Relaxed structures from a DFT study of a vacancy of B in BN (F-43m)

They can include metastable forms, forms that only their symmetry keeps from distorting, and reference structures, such as a clean host or a free molecule. Many lattices were held, and may come from another functional. Learned potentials proposed many of the starting structures, and made any amorphous part.

A supercell with the defect (107 B and 108 N atoms, charge -2, net moment 1 μB), relaxed in HSE06:
215
Lattice="0 10.8294 0 -10.8294 0 0 0 0 10.8294" pbc="T T T"
B -7.236 0.001 -0.001
B -9.047 1.78 0.034
B -5.417 1.803 0.002
B -1.795 1.796 0.016
B -10.828 3.601 0.001
B -7.217 3.612 0.008
B -3.61 3.61 0.003
B -9.026 5.417 -0.001
B -5.415 5.415 0.002
B -1.803 5.417 0.002
B -3.612 7.217 0.008
B -0.001 7.235 -0.001
B -5.417 9.027 -0.001
B -1.779 9.046 0.035
B -3.6 10.828 0.001
N -6.316 0.905 0.904
N -2.708 0.901 0.902
N -8.099 2.731 0.907
N -4.512 2.708 0.904
N -0.901 2.709 0.903
N -9.926 4.513 0.903
N -6.312 4.518 0.904
N -2.708 4.512 0.904
N -8.123 6.319 0.901
N -4.518 6.312 0.904
N -0.905 6.316 0.904
N -9.936 8.128 0.894
N -6.319 8.123 0.901
N -2.731 8.099 0.907
N -8.129 9.936 0.894
N -4.513 9.926 0.903
N -9.861 0.993 0.968
N -0.992 9.86 0.969
B -9.063 0.035 1.767
B -5.417 0.001 1.802
B -10.795 1.78 1.783
B -7.223 1.809 1.808
B -3.603 1.797 1.802
B -9.02 3.609 1.809
B -5.414 3.61 1.807
B -1.797 3.604 1.802
B -7.222 5.42 1.804
B -3.61 5.414 1.807
B -0.001 5.417 1.803
B -9.038 7.236 1.792
B -5.42 7.222 1.804
B -1.81 7.223 1.809
B -7.236 9.038 1.791
B -3.608 9.02 1.809
B -0.034 9.061 1.768
B -1.779 10.794 1.783
N -8.105 0.91 2.724
N -4.513 0.902 2.709
N -0.899 0.899 2.707
N -9.922 2.732 2.73
N -6.311 2.713 2.713
N -2.705 2.705 2.707
N -8.118 4.52 2.711
N -4.511 4.512 2.71
N -0.902 4.513 2.709
N -9.929 6.319 2.706
N -6.319 6.319 2.708
N -2.713 6.311 2.713
N -8.127 8.127 2.702
N -4.52 8.118 2.711
N -0.911 8.104 2.725
N -9.936 9.935 2.701
N -6.319 9.929 2.706
N -2.731 9.922 2.73
B -7.222 0.008 3.607
B 0 0.001 3.594
B -9.021 1.81 3.606
B -5.413 1.804 3.61
B -1.794 1.794 3.599
B -10.821 3.612 3.612
B -7.218 3.612 3.611
B -3.606 3.606 3.609
B -9.025 5.42 3.607
B -5.415 5.415 3.61
B -1.804 5.413 3.61
B -7.226 7.226 3.604
B -3.612 7.218 3.611
B -0.008 7.222 3.608
B -9.038 9.038 3.593
B -5.42 9.025 3.607
B -1.81 9.021 3.607
B -3.612 10.821 3.612
N -9.925 0.905 4.514
N -6.312 0.904 4.517
N -2.708 0.901 4.513
N -8.116 2.713 4.518
N -4.51 2.707 4.514
N -0.901 2.708 4.513
N -9.925 4.518 4.517
N -6.315 4.514 4.514
N -2.707 4.51 4.514
N -8.121 6.319 4.51
N -4.514 6.315 4.514
N -0.904 6.312 4.518
N -9.929 8.123 4.51
N -6.319 8.121 4.51
N -2.713 8.116 4.519
N -8.123 9.929 4.51
N -4.518 9.925 4.517
N -0.905 9.925 4.513
B -9.026 0.001 5.412
B -10.827 1.803 5.412
B -7.219 1.804 5.416
B -3.607 1.802 5.413
B -9.023 3.61 5.415
B -5.413 3.608 5.416
B -1.802 3.607 5.413
B -10.827 5.415 5.414
B -7.22 5.415 5.414
B -3.608 5.413 5.416
B -9.025 7.222 5.41
B -5.415 7.22 5.414
B -1.804 7.219 5.416
B -7.222 9.025 5.41
B -3.61 9.022 5.416
B -0.001 9.027 5.412
B -5.415 10.827 5.414
B -1.803 10.827 5.412
N -8.12 0.903 6.316
N -4.512 0.902 6.317
N -0.903 0.903 6.315
N -9.925 2.708 6.317
N -6.315 2.707 6.319
N -2.708 2.708 6.316
N -8.119 4.512 6.318
N -4.511 4.511 6.318
N -0.902 4.512 6.317
N -9.925 6.312 6.311
N -6.315 6.315 6.316
N -2.707 6.315 6.319
N -8.118 8.118 6.309
N -4.511 8.119 6.318
N -0.902 8.12 6.316
N -9.926 9.926 6.316
N -6.312 9.925 6.311
N -2.708 9.925 6.317
B -9.027 1.797 7.226
B -5.416 1.802 7.223
B -1.803 1.804 7.218
B -10.826 3.611 7.218
B -7.221 3.606 7.224
B -3.608 3.608 7.221
B -9.023 5.414 7.219
B -5.413 5.413 7.221
B -1.802 5.416 7.223
B -10.821 7.217 7.217
B -7.218 7.218 7.217
B -3.606 7.22 7.224
B -9.02 9.02 7.221
B -5.414 9.022 7.219
B -1.797 9.027 7.226
B -10.828 10.828 7.228
B -7.217 10.821 7.217
B -3.61 10.826 7.219
N -9.927 0.901 8.12
N -6.316 0.901 8.121
N -2.715 0.904 8.114
N -8.122 2.705 8.124
N -4.512 2.708 8.121
N -0.904 2.716 8.113
N -9.925 4.512 8.121
N -6.315 4.51 8.122
N -2.708 4.513 8.121
N -8.116 6.311 8.117
N -4.51 6.315 8.122
N -0.901 6.316 8.121
N -9.922 8.099 8.098
N -6.311 8.117 8.117
N -2.705 8.122 8.124
N -8.099 9.922 8.098
N -4.512 9.925 8.121
N -0.901 9.926 8.12
B -10.813 1.797 9.032
B -7.23 1.794 9.035
B -3.611 1.803 9.026
B -9.027 3.604 9.032
B -5.416 3.607 9.028
B -1.803 3.611 9.026
B -10.827 5.417 9.027
B -7.219 5.413 9.025
B -3.607 5.416 9.028
B -9.021 7.223 9.02
B -5.413 7.219 9.025
B -1.794 7.23 9.035
B -10.795 9.046 9.049
B -7.223 9.021 9.02
B -3.603 9.027 9.032
B -9.047 10.795 9.049
B -5.417 10.827 9.027
B -1.795 10.813 9.033
N -0.992 0.993 9.836
N -9.861 9.861 9.837
N -8.122 0.899 9.93
N -4.513 0.903 9.926
N -9.927 2.71 9.928
N -6.316 2.708 9.928
N -2.715 2.715 9.925
N -8.12 4.513 9.927
N -4.512 4.512 9.927
N -0.903 4.514 9.926
N -9.925 6.316 9.924
N -6.312 6.312 9.925
N -2.708 6.316 9.928
N -8.105 8.105 9.919
N -4.513 8.12 9.927
N -0.899 8.122 9.93
N -6.316 9.925 9.924
N -2.708 9.927 9.929
B -7.222 7.222 10.821
B -9.063 9.063 10.795
